Relaxed structures from a DFT study of a free-standing (100) film of 6 cation layers cut from polar orthorhombic (Pca21) HfO2; polar axis c, with 4 H2O taken up on each face per 25 Å² cell

They can include metastable forms, forms that only their symmetry keeps from distorting, and reference structures, such as a clean host or a free molecule. Many lattices were held, and may come from another functional. Learned potentials proposed many of the starting structures, and made any amorphous part.

A film (16 H, 12 Hf and 32 O atoms), relaxed in r2SCAN+rVV10:
60
Lattice="5.0147 0 0 0 5.0381 0 0 0 35.7" pbc="T T F"
H 3.106 2.659 7.003
O 2.959 1.816 7.441
H 3.852 1.4 7.523
H 1.293 0.975 7.583
O 0.395 0.771 7.9
H 0.407 4.865 8.274
H 0.357 2.749 8.77
H 2.617 2.197 9.201
O 0.324 3.604 9.214
H 0.534 0.871 9.772
H 3.653 4.304 9.76
O 2.963 4.913 10.086
O 2.561 2.393 10.154
O 0.444 0.682 10.723
Hf 1.344 3.783 11.083
Hf 3.605 1.237 11.556
O 4.645 3.108 11.968
O 2.234 5.01 12.592
O 2.3 2.505 12.699
O 4.619 0.565 13.256
Hf 3.662 3.76 13.752
Hf 1.329 1.24 14.115
O 0.351 3.077 14.614
O 2.709 5.016 15.172
O 2.699 2.497 15.311
O 0.358 0.558 15.863
Hf 1.333 3.758 16.371
Hf 3.659 1.239 16.718
O 4.636 3.077 17.228
O 2.288 5.017 17.779
O 2.288 2.498 17.922
O 4.636 0.558 18.474
Hf 3.659 3.758 18.983
Hf 1.334 1.239 19.33
O 0.359 3.077 19.839
O 2.7 5.016 20.391
O 2.71 2.497 20.529
O 0.353 0.558 21.088
Hf 1.331 3.759 21.587
Hf 3.663 1.24 21.95
O 4.621 3.083 22.444
O 2.302 5.023 23.003
O 2.235 2.49 23.109
O 4.647 0.588 23.734
Hf 3.607 3.754 24.145
Hf 1.346 1.261 24.619
O 0.446 3.199 24.979
O 2.563 4.909 25.548
O 2.966 2.391 25.614
H 3.655 1.782 25.94
H 0.536 3.388 25.929
O 0.326 1.081 26.487
H 2.619 4.712 26.501
H 0.359 0.226 26.93
H 0.407 2.342 27.426
O 0.395 3.286 27.801
H 1.292 3.489 28.118
H 3.852 3.913 28.176
O 2.959 4.329 28.258
H 3.105 0.134 28.697

A film (16 H, 12 Hf and 32 O atoms), relaxed in r2SCAN+rVV10:
60
Lattice="5.0147 0 0 0 5.0381 0 0 0 35.8" pbc="T T F"
H 2.643 2.626 7.024
H 1.868 1.372 7.525
O 2.758 1.805 7.512
H 4.445 0.989 7.701
O 0.345 0.753 7.94
H 0.325 4.858 8.338
H 0.373 2.753 8.847
H 2.643 2.215 9.278
O 0.343 3.606 9.294
H 0.536 0.869 9.839
H 3.672 4.309 9.844
O 2.594 2.408 10.232
O 2.986 4.925 10.164
O 0.468 0.692 10.793
Hf 1.368 3.792 11.158
Hf 3.629 1.247 11.633
O 4.671 3.117 12.047
O 2.257 5.02 12.668
O 2.325 2.515 12.776
O 4.645 0.574 13.332
Hf 3.687 3.769 13.829
Hf 1.354 1.25 14.192
O 0.375 3.086 14.692
O 2.734 5.026 15.249
O 2.724 2.506 15.388
O 0.382 0.566 15.939
Hf 1.358 3.766 16.448
Hf 3.683 1.247 16.795
O 4.661 3.084 17.305
O 2.313 5.025 17.856
O 2.313 2.506 17.999
O 4.66 0.565 18.55
Hf 3.683 3.765 19.06
Hf 1.358 1.246 19.406
O 0.383 3.083 19.915
O 2.723 5.023 20.467
O 2.734 2.504 20.605
O 0.376 0.564 21.163
Hf 1.354 3.765 21.663
Hf 3.686 1.246 22.025
O 4.644 3.089 22.521
O 2.325 5.029 23.078
O 2.258 2.496 23.185
O 4.67 0.594 23.809
Hf 3.629 3.761 24.221
Hf 1.368 1.268 24.695
O 0.468 3.206 25.055
O 2.585 4.916 25.625
O 2.988 2.398 25.69
H 3.677 1.789 26.016
H 0.557 3.395 26.005
O 0.346 1.089 26.563
H 2.638 4.719 26.577
H 0.378 0.234 27.007
H 0.423 2.35 27.502
O 0.41 3.294 27.876
H 1.307 3.498 28.195
H 3.867 3.921 28.254
O 2.974 4.336 28.336
H 3.119 0.14 28.776

A film (16 H, 12 Hf and 32 O atoms), relaxed in r2SCAN+rVV10:
60
Lattice="5.0147 0 0 0 5.0381 0 0 0 35.8" pbc="T T F"
H 2.655 2.633 6.995
H 1.884 1.375 7.492
O 2.772 1.811 7.481
H 4.46 0.989 7.664
O 0.359 0.751 7.904
H 0.336 4.857 8.304
H 0.378 2.752 8.815
H 2.65 2.214 9.249
O 0.346 3.604 9.264
H 0.541 0.865 9.811
H 3.675 4.306 9.813
O 2.989 4.92 10.136
O 2.596 2.403 10.204
O 0.471 0.688 10.764
Hf 1.37 3.788 11.129
Hf 3.631 1.242 11.605
O 4.674 3.112 12.019
O 2.259 5.015 12.639
O 2.328 2.51 12.748
O 4.647 0.568 13.303
Hf 3.689 3.765 13.8
Hf 1.356 1.245 14.163
O 0.377 3.08 14.663
O 2.736 5.021 15.219
O 2.725 2.502 15.358
O 0.384 0.561 15.908
Hf 1.359 3.762 16.418
Hf 3.685 1.243 16.764
O 4.662 3.08 17.274
O 2.314 5.022 17.824
O 2.314 2.502 17.968
O 4.662 0.561 18.518
Hf 3.684 3.762 19.028
Hf 1.358 1.243 19.374
O 0.383 3.08 19.883
O 2.724 5.021 20.434
O 2.735 2.502 20.573
O 0.376 0.561 21.129
Hf 1.355 3.765 21.63
Hf 3.688 1.246 21.992
O 4.646 3.088 22.49
O 2.327 5.03 23.045
O 2.258 2.496 23.153
O 4.673 0.594 23.774
Hf 3.63 3.762 24.188
Hf 1.369 1.27 24.665
O 0.47 3.209 25.028
O 2.595 4.923 25.59
O 2.988 2.402 25.656
H 3.675 1.788 25.979
H 0.538 3.386 25.981
O 0.345 1.088 26.529
H 2.645 4.733 26.545
H 0.375 0.236 26.978
H 0.326 2.344 27.489
O 0.346 3.277 27.886
H 4.447 3.513 28.126
H 1.871 3.899 28.306
O 2.76 4.333 28.321
H 2.643 0.117 28.805
